Relaxed structures from a DFT study of CH3C(O)CC(CH3)O adsorbed on Ru/Si-terminated CsCl-type RuSi(110)

They can include metastable forms and reference structures, such as a clean host or a free molecule. Learned potentials proposed many of the starting structures, and made any amorphous part.

A slab (C5H6O2Ru32Si32), relaxed in rev-vdW-DF2 with the first 32 atoms held:
77
Lattice="10.1525 0 0 -3.3842 9.5719 0 0 0 25" pbc="T T F"
Ru 0.846 1.196 6
Si 3.384 1.196 6
Ru 5.922 1.196 6
Si 8.46 1.196 6
Si 0 3.59 6
Ru 2.538 3.59 6
Si 5.076 3.59 6
Ru 7.614 3.59 6
Ru -0.846 5.982 6
Si 1.692 5.982 6
Ru 4.23 5.982 6
Si 6.768 5.982 6
Si -1.692 8.375 6
Ru 0.846 8.375 6
Si 3.384 8.375 6
Ru 5.922 8.375 6
Si 0 0 8.072
Ru 2.538 0 8.072
Si 5.076 0 8.072
Ru 7.614 0 8.072
Ru -0.846 2.393 8.072
Si 1.692 2.393 8.072
Ru 4.23 2.393 8.072
Si 6.768 2.393 8.072
Si -1.692 4.786 8.072
Ru 0.846 4.786 8.072
Si 3.384 4.786 8.072
Ru 5.922 4.786 8.072
Ru -2.538 7.179 8.072
Si 0 7.179 8.072
Ru 2.538 7.179 8.072
Si 5.076 7.179 8.072
Ru 5.921 1.196 10.043
Ru 0.846 8.378 10.044
Ru 0.86 1.178 10.075
Si 0.013 3.58 10.13
Ru 2.562 3.583 10.075
Ru 4.206 5.999 10.074
Ru 5.9 8.395 10.075
Si 3.405 1.181 10.164
Si 8.447 1.195 10.205
Si 5.091 3.572 10.166
Ru 7.645 3.587 10.18
Ru -0.832 5.956 10.183
Si 1.689 5.994 10.207
Si 6.733 6.007 10.154
Si -1.673 8.367 10.167
Si 3.366 8.388 10.164
Ru 7.557 0.023 12.119
Ru 4.285 2.368 12.124
Ru 5.814 4.816 12.102
Ru 2.496 7.223 12.119
Ru 7.547 7.269 12.103
Ru -0.807 9.527 12.123
Ru -0.692 2.331 12.155
Si 1.803 2.312 12.226
Ru 0.956 4.655 12.156
Si 8.23 4.946 12.217
Si 5.059 0.01 12.304
Si 10.13 0.011 12.28
Si 3.366 4.803 12.281
Si 5.036 7.205 12.261
Si 6.792 2.428 12.547
Si -0.027 7.143 12.542
C -0.868 4.2 13.585
O 7.401 2.778 14.143
C 8.793 2.918 14.15
C 0.177 5.093 14.147
O -0.157 6.453 14.137
H 0.313 2.122 15.293
C -0.776 2.224 15.349
H 1.488 3.787 15.292
C 1.026 4.778 15.347
H 8.933 1.221 15.415
H 1.822 5.532 15.412
H 9.111 2.77 16.271
H 0.421 4.846 16.269

A slab (C5H6O2Ru32Si32), relaxed in rev-vdW-DF2 with the first 32 atoms held:
77
Lattice="10.1525 0 0 -3.3842 9.5719 0 0 0 25" pbc="T T F"
Ru 0.846 1.196 6
Si 3.384 1.196 6
Ru 5.922 1.196 6
Si 8.46 1.196 6
Si 0 3.59 6
Ru 2.538 3.59 6
Si 5.076 3.59 6
Ru 7.614 3.59 6
Ru -0.846 5.982 6
Si 1.692 5.982 6
Ru 4.23 5.982 6
Si 6.768 5.982 6
Si -1.692 8.375 6
Ru 0.846 8.375 6
Si 3.384 8.375 6
Ru 5.922 8.375 6
Si 0 0 8.072
Ru 2.538 0 8.072
Si 5.076 0 8.072
Ru 7.614 0 8.072
Ru -0.846 2.393 8.072
Si 1.692 2.393 8.072
Ru 4.23 2.393 8.072
Si 6.768 2.393 8.072
Si -1.692 4.786 8.072
Ru 0.846 4.786 8.072
Si 3.384 4.786 8.072
Ru 5.922 4.786 8.072
Ru -2.538 7.179 8.072
Si 0 7.179 8.072
Ru 2.538 7.179 8.072
Si 5.076 7.179 8.072
Ru 0.83 1.241 10.069
Ru 5.918 1.192 10.096
Ru 7.631 3.545 10.069
Ru 2.542 3.594 10.096
Ru -0.837 6.007 10.053
Ru 4.228 5.975 10.09
Ru 0.849 8.383 10.09
Ru 5.913 8.351 10.053
Si 3.382 1.195 10.181
Si 8.475 1.163 10.204
Si -0.014 3.623 10.204
Si 5.079 3.591 10.181
Si 1.694 5.987 10.179
Si 6.797 5.969 10.191
Si -1.721 8.389 10.191
Si 3.382 8.371 10.179
Ru 2.509 0.003 12.119
Ru 4.23 2.393 12.135
Ru 0.841 4.812 12.123
Ru 5.952 4.783 12.119
Ru -2.538 7.179 12.146
Ru 2.538 7.179 12.126
Ru 4.236 9.547 12.124
Ru -0.846 2.394 12.236
Si 1.687 2.368 12.198
Si 6.774 2.418 12.199
Si 3.403 4.798 12.268
Si -0.02 7.157 12.258
Si 5.097 7.201 12.258
Si 1.674 9.56 12.268
Si 0.006 0.024 12.707
Si 8.455 4.764 12.706
C -0.845 2.394 14.372
O 0.065 0.196 14.477
O 8.396 4.592 14.476
C -0.245 1.331 15.068
C 8.708 3.459 15.068
H 1.317 0.99 16.449
C 0.28 1.357 16.477
C 8.186 3.434 16.479
H 7.149 3.801 16.452
H 0.269 2.35 16.931
H 8.199 2.442 16.933
H 9.866 0.653 17.108
H -1.399 4.14 17.107

A slab (C5H6O2Ru32Si32), relaxed in rev-vdW-DF2 with the first 32 atoms held:
77
Lattice="10.1525 0 0 -3.3842 9.5719 0 0 0 25" pbc="T T F"
Ru 0.846 1.196 6
Si 3.384 1.196 6
Ru 5.922 1.196 6
Si 8.46 1.196 6
Si 0 3.59 6
Ru 2.538 3.59 6
Si 5.076 3.59 6
Ru 7.614 3.59 6
Ru -0.846 5.982 6
Si 1.692 5.982 6
Ru 4.23 5.982 6
Si 6.768 5.982 6
Si -1.692 8.375 6
Ru 0.846 8.375 6
Si 3.384 8.375 6
Ru 5.922 8.375 6
Si 0 0 8.072
Ru 2.538 0 8.072
Si 5.076 0 8.072
Ru 7.614 0 8.072
Ru -0.846 2.393 8.072
Si 1.692 2.393 8.072
Ru 4.23 2.393 8.072
Si 6.768 2.393 8.072
Si -1.692 4.786 8.072
Ru 0.846 4.786 8.072
Si 3.384 4.786 8.072
Ru 5.922 4.786 8.072
Ru -2.538 7.179 8.072
Si 0 7.179 8.072
Ru 2.538 7.179 8.072
Si 5.076 7.179 8.072
Ru 0.878 1.16 10.128
Ru 5.912 1.23 10.064
Ru 2.54 3.572 10.085
Ru 7.61 3.605 10.083
Ru 4.24 5.947 10.064
Ru -0.88 6.014 10.121
Ru 0.863 8.387 10.075
Si 3.384 8.375 10.13
Ru 5.906 8.362 10.077
Si 3.397 1.188 10.182
Si 8.457 1.202 10.175
Si 0 3.591 10.162
Si 5.076 3.589 10.179
Si 1.694 5.979 10.176
Si 6.755 5.991 10.181
Si -1.69 8.374 10.25
Ru 7.501 0.007 12.086
Ru -0.859 2.43 12.094
Ru 4.215 2.378 12.127
Ru 0.857 4.757 12.095
Ru 5.939 4.801 12.127
Ru 2.653 7.172 12.088
Si 1.688 2.34 12.248
Si 6.767 2.404 12.217
Si 3.386 4.776 12.217
Si -1.684 4.848 12.251
Si 5.129 7.245 12.332
Ru 7.546 7.326 12.256
Ru -0.773 9.422 12.256
Si 1.642 9.506 12.332
Si 9.885 0.03 12.473
Si 0.275 7.153 12.499
C -1.693 8.38 14
O -0.064 0.374 14.221
O 0.062 6.818 14.247
C -1.051 7.339 14.704
C -2.337 9.429 14.69
H 1.638 1.55 15.837
H -1.647 5.658 15.868
C 1.54 0.461 15.965
C -1.552 6.749 15.983
H 2.507 0.046 16.272
H -2.521 7.165 16.278
H 0.794 0.299 16.76
H -0.811 6.922 16.781

A slab (C5H6O2Ru32Si32), relaxed in rev-vdW-DF2 with the first 32 atoms held:
77
Lattice="10.1525 0 0 -3.3842 9.5719 0 0 0 25" pbc="T T F"
Ru 0.846 1.196 6
Si 3.384 1.196 6
Ru 5.922 1.196 6
Si 8.46 1.196 6
Si 0 3.59 6
Ru 2.538 3.59 6
Si 5.076 3.59 6
Ru 7.614 3.59 6
Ru -0.846 5.982 6
Si 1.692 5.982 6
Ru 4.23 5.982 6
Si 6.768 5.982 6
Si -1.692 8.375 6
Ru 0.846 8.375 6
Si 3.384 8.375 6
Ru 5.922 8.375 6
Si 0 0 8.072
Ru 2.538 0 8.072
Si 5.076 0 8.072
Ru 7.614 0 8.072
Ru -0.846 2.393 8.072
Si 1.692 2.393 8.072
Ru 4.23 2.393 8.072
Si 6.768 2.393 8.072
Si -1.692 4.786 8.072
Ru 0.846 4.786 8.072
Si 3.384 4.786 8.072
Ru 5.922 4.786 8.072
Ru -2.538 7.179 8.072
Si 0 7.179 8.072
Ru 2.538 7.179 8.072
Si 5.076 7.179 8.072
Ru 0.863 1.152 10.069
Ru 5.927 1.201 10.096
Ru 2.548 3.614 10.053
Ru 7.612 3.582 10.09
Ru -0.856 5.958 10.053
Ru 4.233 5.99 10.09
Ru 0.83 8.421 10.069
Ru 5.918 8.371 10.096
Si 3.37 1.23 10.204
Si 8.463 1.198 10.181
Si 0.028 3.575 10.191
Si 5.079 3.594 10.179
Si 1.664 5.996 10.191
Si 6.766 5.978 10.179
Si -1.678 8.342 10.204
Si 3.381 8.373 10.181
Ru 7.614 0 12.135
Ru -0.817 2.39 12.119
Ru 4.224 2.418 12.123
Ru 0.846 4.785 12.146
Ru 5.922 4.786 12.126
Ru 2.509 7.181 12.119
Ru 7.62 7.153 12.123
Si 0.006 0.025 12.198
Ru 2.538 -0.001 12.236
Si 1.686 9.546 12.199
Si 6.786 2.405 12.268
Si -1.672 4.808 12.258
Si 3.364 4.764 12.258
Si 5.058 7.167 12.268
Si 1.686 2.369 12.706
Si 0.005 7.201 12.706
C -0.847 9.571 14.373
O 1.628 2.197 14.477
O 0.062 7.372 14.477
C 1.939 1.064 15.069
C -0.251 8.505 15.069
C 1.421 1.042 16.481
H 0.391 1.427 16.46
H 1.295 8.14 16.463
C 0.265 8.526 16.482
H 1.419 0.047 16.931
H 0.268 9.521 16.932
H 2.004 1.734 17.111
H -0.32 7.835 17.111

A slab (C5H6O2Ru32Si32), relaxed in rev-vdW-DF2 with the first 32 atoms held:
77
Lattice="10.1525 0 0 -3.3842 9.5719 0 0 0 25" pbc="T T F"
Ru 0.846 1.196 6
Si 3.384 1.196 6
Ru 5.922 1.196 6
Si 8.46 1.196 6
Si 0 3.59 6
Ru 2.538 3.59 6
Si 5.076 3.59 6
Ru 7.614 3.59 6
Ru -0.846 5.982 6
Si 1.692 5.982 6
Ru 4.23 5.982 6
Si 6.768 5.982 6
Si -1.692 8.375 6
Ru 0.846 8.375 6
Si 3.384 8.375 6
Ru 5.922 8.375 6
Si 0 0 8.072
Ru 2.538 0 8.072
Si 5.076 0 8.072
Ru 7.614 0 8.072
Ru -0.846 2.393 8.072
Si 1.692 2.393 8.072
Ru 4.23 2.393 8.072
Si 6.768 2.393 8.072
Si -1.692 4.786 8.072
Ru 0.846 4.786 8.072
Si 3.384 4.786 8.072
Ru 5.922 4.786 8.072
Ru -2.538 7.179 8.072
Si 0 7.179 8.072
Ru 2.538 7.179 8.072
Si 5.076 7.179 8.072
Ru 0.858 1.198 10.077
Si 3.377 1.183 10.149
Ru 5.952 1.227 10.123
Ru 2.504 3.632 10.087
Ru -0.815 5.988 10.072
Ru 4.21 6.012 10.075
Ru 0.865 8.397 10.081
Ru 5.928 8.375 10.098
Si 8.498 1.202 10.216
Si 0.012 3.607 10.194
Si 5.028 3.611 10.153
Ru 7.669 3.583 10.214
Si 1.698 6.005 10.178
Si 6.761 5.983 10.169
Si -1.692 8.354 10.177
Si 3.396 8.393 10.193
Ru 7.696 0 12.137
Ru 4.15 2.359 12.089
Ru 5.828 4.829 12.111
Ru 7.62 7.098 12.132
Ru 2.519 7.212 12.129
Ru -0.837 9.521 12.121
Ru -0.596 2.27 12.246
Si 6.512 2.511 12.247
Ru 0.838 4.796 12.169
Si 3.34 4.756 12.235
Si -0.031 7.154 12.196
Si -3.324 9.456 12.232
Si 1.682 9.558 12.22
Si 1.749 2.355 12.297
Si 5.073 7.237 12.306
Si 8.298 4.689 12.444
O 7.15 1.766 13.694
C 8.864 3.522 13.93
C 8.415 2.193 14.153
O 0.581 4.905 14.307
C -0.357 4.208 14.791
H 8.714 0.271 15.053
C 8.868 1.332 15.3
H -0.221 1.483 15.52
H 8.272 1.557 16.201
C -0.546 4.26 16.282
H 8.597 3.954 16.579
H -0.344 5.282 16.628
H 0.184 3.596 16.773
